Relaxed structures: P63/mmc Ti3SiC2(10-12) on Fm-3m TaN(100)

1 cell of Ti3SiC2(10-12) on 6 of TaN(100), with [1-210] along [011]; the film is strained by +1.2% and +1.0% in the plane and −0.5% along its normal. The learned potential PET-MAD placed the film on the substrate, for up to three pairs of terminations. DFT then relaxed up to 6 Å on each side of the interface, with the rest of the substrate held and the rest of the film rigid, and the same atoms of each slab alone.

The interface (20 C, 36 N, 10 Si, 36 Ta and 30 Ti atoms), relaxed in r2SCAN+rVV10:
132
Lattice="3.1032 0 0 0 18.619 0 0 0 38.4" pbc="T T F"
N 2.826 3.003 6.655
N 2.826 6.106 6.655
N 2.826 9.209 6.655
N 2.826 12.312 6.655
N 2.826 15.415 6.655
N 2.826 18.518 6.655
Ta 1.272 1.448 7.016
Ta 1.272 4.551 7.016
Ta 1.272 7.654 7.016
Ta 1.272 10.757 7.016
Ta 1.272 13.86 7.016
Ta 1.272 16.963 7.016
Ta 2.865 3.025 8.942
Ta 2.865 6.128 8.942
Ta 2.865 9.231 8.942
Ta 2.865 12.334 8.942
Ta 2.865 15.437 8.942
Ta 2.865 18.541 8.942
N 1.314 1.476 9.193
N 1.314 4.58 9.193
N 1.314 7.683 9.193
N 1.314 10.786 9.193
N 1.314 13.889 9.193
N 1.314 16.992 9.193
N 2.802 3.011 11.197
N 2.802 6.114 11.197
N 2.802 9.217 11.197
N 2.802 12.32 11.197
N 2.802 15.423 11.197
N 2.802 18.526 11.197
Ta 1.259 1.462 11.408
Ta 1.259 4.565 11.408
Ta 1.259 7.668 11.408
Ta 1.259 10.771 11.408
Ta 1.259 13.874 11.408
Ta 1.259 16.978 11.408
Ta 3.031 0.097 13.39
Ta 3.001 3.098 13.44
Ta 2.964 6.009 13.43
Ta 2.927 9.004 13.384
N 1.379 10.724 13.398
Ta 2.945 12.431 13.446
Ta 3.035 15.545 13.388
N 1.406 7.527 13.709
N 1.439 14.034 13.721
N 1.467 17.132 13.65
N 1.461 1.594 13.773
N 1.435 4.547 13.795
Ta 1.459 10.999 15.446
N 2.985 9.275 15.51
N 2.977 6.067 15.563
N 2.964 0.006 15.653
N 2.998 12.495 15.736
N 2.966 15.583 15.713
N 2.984 3.123 15.816
Ta 1.416 7.562 15.922
Ta 1.391 17.118 15.904
Ta 1.415 1.546 16.037
Ta 1.42 14.036 16.031
Ta 1.428 4.692 16.292
N 1.431 10.767 17.469
Ta 2.977 9.117 17.657
N 1.437 17.09 17.908
Ta 2.994 0.244 17.964
Ta 2.999 15.207 18.054
N 1.442 1.797 18.228
N 1.442 13.56 18.228
N 1.431 7.761 18.274
Ta 2.984 11.968 18.318
Ta 2.989 3.342 18.422
Ta 2.985 6.28 18.487
N 1.437 4.824 18.715
C 2.986 9.95 19.467
Ti 1.443 17.309 19.851
C 2.994 0.098 20.136
Ti 1.434 8.741 20.202
Ti 1.44 1.571 20.437
Ti 1.442 13.499 20.457
C 2.99 3.141 20.647
Si 2.994 15.533 20.719
Ti 1.438 4.52 20.993
Ti 2.991 11.126 20.962
Si 2.987 6.771 21.295
C 1.439 10.078 21.886
C 2.992 12.925 21.923
Ti 2.993 18.406 22.165
Si 1.442 16.351 22.401
C 1.44 1.168 22.536
Ti 2.99 2.643 22.932
Ti 2.991 9.23 22.989
Ti 1.44 11.96 23.142
Ti 2.992 14.494 23.223
C 1.439 4.157 23.313
Ti 2.991 5.431 23.894
C 2.992 10.927 24.292
Si 1.44 7.623 24.395
C 1.441 13.677 24.396
Si 2.992 17.023 24.448
Ti 1.439 0.606 24.561
C 2.99 1.889 25.089
Ti 1.441 10.137 25.404
Ti 1.44 3.397 25.568
Ti 2.992 12.707 25.567
Ti 1.439 15.277 25.731
C 2.991 4.906 26.043
Ti 1.441 6.217 26.572
Si 2.99 8.441 26.848
C 1.441 11.728 26.767
Si 1.436 17.759 26.843
C 2.992 14.46 26.872
Ti 2.99 1.352 27.073
C 1.439 2.656 27.617
Ti 2.991 10.928 27.928
Ti 2.991 4.148 28.059
Ti 1.44 13.475 28.109
Ti 2.991 16.047 28.196
C 1.44 5.618 28.561
Ti 2.991 6.958 29.064
Si 1.437 9.164 29.28
Si 2.984 18.514 29.305
C 2.993 12.522 29.358
C 1.44 15.242 29.394
Ti 1.439 2.131 29.623
C 2.99 3.402 30.186
Ti 1.443 11.627 30.364
Ti 1.441 4.883 30.506
Ti 2.99 14.403 30.532
Ti 1.437 16.808 30.873
C 2.992 6.305 31.151
Si 2.992 9.723 31.344
Ti 1.44 7.594 31.453
C 2.99 15.982 31.708

The strained slab of P63/mmc Ti3SiC2(10-12) alone (20 C, 10 Si and 30 Ti atoms), relaxed in r2SCAN+rVV10:
60
Lattice="3.1032 0 0 0 18.619 0 0 0 25.6" pbc="T T F"
C 2.889 9.283 6.657
Si 2.889 15.414 6.687
Ti 1.337 17.551 6.895
C 2.889 0.246 7.222
Ti 1.338 8.42 7.488
Ti 1.337 1.675 7.838
Ti 2.89 10.842 7.819
Ti 1.338 13.693 7.962
C 2.889 3.174 8.171
Ti 1.337 4.45 8.707
C 1.338 9.986 8.945
Si 2.889 6.668 8.954
C 2.89 12.745 8.981
Si 1.338 16.047 9.062
Ti 2.889 18.271 9.307
C 1.337 0.987 9.796
Ti 2.89 9.173 10.129
Ti 1.339 11.763 10.247
Ti 2.889 2.451 10.288
Ti 2.89 14.311 10.455
C 1.338 3.945 10.732
Ti 2.889 5.251 11.255
C 2.89 10.767 11.474
Si 2.889 16.793 11.53
Si 1.338 7.479 11.553
C 1.338 13.495 11.591
Ti 1.337 0.401 11.799
C 2.888 1.711 12.319
Ti 1.339 9.959 12.634
Ti 1.338 3.219 12.798
Ti 2.89 12.528 12.797
Ti 1.337 15.099 12.961
C 2.889 4.728 13.273
Ti 1.339 6.038 13.801
C 1.339 11.55 13.997
Si 2.888 8.262 14.078
C 2.89 14.282 14.102
Si 1.334 17.581 14.073
Ti 2.888 1.174 14.303
C 1.337 2.477 14.847
Ti 2.889 10.749 15.158
Ti 2.889 3.969 15.289
Ti 1.338 13.297 15.339
Ti 2.889 15.869 15.426
C 1.338 5.439 15.79
Ti 2.889 6.779 16.294
Si 1.335 8.986 16.51
Si 2.882 18.335 16.535
C 2.891 12.344 16.588
C 1.338 15.064 16.624
Ti 1.337 1.952 16.853
C 2.888 3.223 17.416
Ti 1.341 11.448 17.594
Ti 1.339 4.704 17.736
Ti 2.888 14.225 17.762
Ti 1.334 16.629 18.103
C 2.89 6.126 18.381
Si 2.89 9.545 18.574
Ti 1.339 7.416 18.683
C 2.888 15.803 18.938

The interface (20 C, 36 N, 10 Si, 36 Ta and 30 Ti atoms), relaxed in r2SCAN+rVV10:
132
Lattice="3.1032 0 0 0 18.619 0 0 0 40.32" pbc="T T F"
N 2.826 3.003 6.932
N 2.826 6.106 6.932
N 2.826 9.209 6.932
N 2.826 12.312 6.932
N 2.826 15.415 6.932
N 2.826 18.518 6.932
Ta 1.272 1.448 7.294
Ta 1.272 4.551 7.294
Ta 1.272 7.654 7.294
Ta 1.272 10.757 7.294
Ta 1.272 13.86 7.294
Ta 1.272 16.963 7.294
Ta 2.865 3.025 9.219
Ta 2.865 6.128 9.219
Ta 2.865 9.231 9.219
Ta 2.865 12.334 9.219
Ta 2.865 15.437 9.219
Ta 2.865 18.541 9.219
N 1.314 1.476 9.47
N 1.314 4.58 9.47
N 1.314 7.683 9.47
N 1.314 10.786 9.47
N 1.314 13.889 9.47
N 1.314 16.992 9.47
N 2.802 3.011 11.474
N 2.802 6.114 11.474
N 2.802 9.217 11.474
N 2.802 12.32 11.474
N 2.802 15.423 11.474
N 2.802 18.526 11.474
Ta 1.259 1.462 11.685
Ta 1.259 4.565 11.685
Ta 1.259 7.668 11.685
Ta 1.259 10.771 11.685
Ta 1.259 13.874 11.685
Ta 1.259 16.978 11.685
Ta 3.055 15.322 13.645
Ta 3.013 18.403 13.646
Ta 2.963 3.06 13.671
Ta 2.992 6.224 13.676
Ta 3.036 9.355 13.692
Ta 3.049 12.3 13.687
N 1.432 1.413 13.871
N 1.458 7.795 13.948
N 1.499 13.814 13.947
N 1.414 4.64 14.032
N 1.477 16.864 13.954
N 1.49 10.823 14.072
N 2.913 2.975 15.828
N 2.942 6.2 15.847
N 3.026 12.379 15.928
N 2.964 15.348 15.946
N 2.934 18.421 15.948
N 3.022 9.325 16.002
Ta 1.339 1.396 16.07
Ta 1.424 7.735 16.191
Ta 1.427 13.851 16.19
Ta 1.398 16.834 16.154
Ta 1.318 4.596 16.278
Ta 1.497 10.892 16.325
N 2.805 4.582 17.799
Ta 2.811 2.49 18.025
Ta 3.001 6.616 18.118
Ta 2.903 18.222 18.082
Ta 2.996 15.412 18.157
N 1.565 8.196 18.301
N 1.503 13.875 18.28
N 1.302 1.022 18.389
Ta 0.104 9.798 18.395
N 1.395 16.835 18.546
N 1.664 11.304 18.779
Ti 1.104 4.371 19.289
Ta 0.1 12.698 19.296
C 2.463 3.074 20.099
Ti 1.781 8.13 20.311
C 0.247 9.492 20.645
Si 0.375 6.213 20.783
Ti 1.805 10.905 21.102
Ti 0.715 1.956 21.188
C 0.28 12.473 21.394
Ti 2.19 4.361 21.674
Ti 1.878 13.784 22.02
C 2.208 0.809 22.206
Si 0.113 16.053 22.447
C 0.613 3.407 22.653
Si 1.982 6.809 22.69
Ti 0.356 8.981 22.686
C 1.923 10.289 23.186
Ti 0.612 18.546 23.279
Ti 0.394 11.751 23.618
Ti 2.131 2.439 23.76
Ti 0.539 5.023 23.969
C 1.974 13.226 24.056
Ti 0.452 14.508 24.641
Si 2.148 16.753 24.787
C 0.531 1.4 24.877
Si 0.462 7.51 24.965
C 2.07 4.173 25.063
Ti 2.003 9.705 25.206
C 0.486 11.006 25.726
Ti 2.04 0.635 26.041
Ti 0.488 3.204 26.204
Ti 2.039 12.514 26.204
Ti 2.038 5.775 26.367
C 0.487 14.022 26.68
Ti 2.039 15.329 27.178
C 2.041 2.211 27.376
C 0.488 4.949 27.543
Si 0.485 17.544 27.46
Si 2.037 8.301 27.743
Ti 0.487 10.531 27.696
C 2.038 11.812 28.247
Ti 0.489 1.369 28.502
Ti 2.041 3.875 28.715
Ti 0.487 13.286 28.69
Ti 0.488 6.388 29.092
C 2.039 14.735 29.176
Ti 0.488 16.057 29.63
Si 2.039 18.21 29.721
Si 0.482 8.932 29.753
C 0.489 2.836 29.93
C 2.039 5.527 30.184
Ti 2.038 11.292 30.241
C 0.486 12.555 30.825
Ti 2.04 1.894 31.034
Ti 2.04 14.071 31.14
Ti 0.489 4.447 31.201
C 0.487 15.565 31.705
Ti 2.038 16.903 31.994
C 2.04 3.552 32.535
Si 0.489 0.35 32.669
Ti 0.488 2.702 33.462

The strained slab of P63/mmc Ti3SiC2(10-12) alone (20 C, 10 Si and 30 Ti atoms), relaxed in r2SCAN+rVV10:
60
Lattice="3.1032 0 0 0 18.619 0 0 0 28" pbc="T T F"
Ti 0.428 3.589 6.744
Si 0.427 5.973 7.521
C 1.98 2.723 7.657
Ti 1.979 8.09 8.103
C 0.427 9.402 8.453
Ti 0.428 1.829 8.996
Ti 1.98 4.341 9.145
Ti 1.979 10.871 9.056
C 0.428 12.38 9.376
Ti 1.979 13.642 9.95
C 1.98 0.768 10.031
C 0.428 3.449 10.275
Si 1.98 6.693 10.322
Si 0.429 15.98 10.328
Ti 0.427 8.878 10.539
C 1.979 10.194 11.025
Ti 0.429 18.529 11.124
Ti 1.98 2.443 11.484
Ti 0.427 11.645 11.507
Ti 0.428 4.967 11.681
C 1.979 13.135 11.946
Ti 0.428 14.424 12.479
Si 1.979 16.674 12.521
C 0.429 1.391 12.661
Si 0.427 7.416 12.747
C 1.98 4.139 12.813
Ti 1.978 9.606 13.054
C 0.426 10.946 13.523
Ti 1.981 0.575 13.838
Ti 0.428 3.144 14.001
Ti 1.979 12.454 14.002
Ti 1.979 5.715 14.165
C 0.427 13.963 14.477
Ti 1.98 15.27 14.975
C 1.981 2.151 15.173
C 0.429 4.889 15.34
Si 0.425 17.484 15.258
Si 1.978 8.241 15.54
Ti 0.427 10.471 15.493
C 1.979 11.753 16.044
Ti 0.43 1.309 16.3
Ti 1.981 3.815 16.513
Ti 0.428 13.226 16.487
Ti 0.429 6.328 16.889
C 1.98 14.675 16.974
Ti 0.428 15.997 17.428
Si 1.98 18.151 17.518
Si 0.422 8.872 17.55
C 0.43 2.776 17.727
C 1.98 5.468 17.982
Ti 1.979 11.232 18.038
C 0.427 12.496 18.622
Ti 1.981 1.834 18.831
Ti 1.981 14.011 18.937
Ti 0.43 4.388 18.998
C 0.427 15.505 19.502
Ti 1.979 16.843 19.792
C 1.981 3.492 20.332
Si 0.43 0.29 20.467
Ti 0.429 2.643 21.26
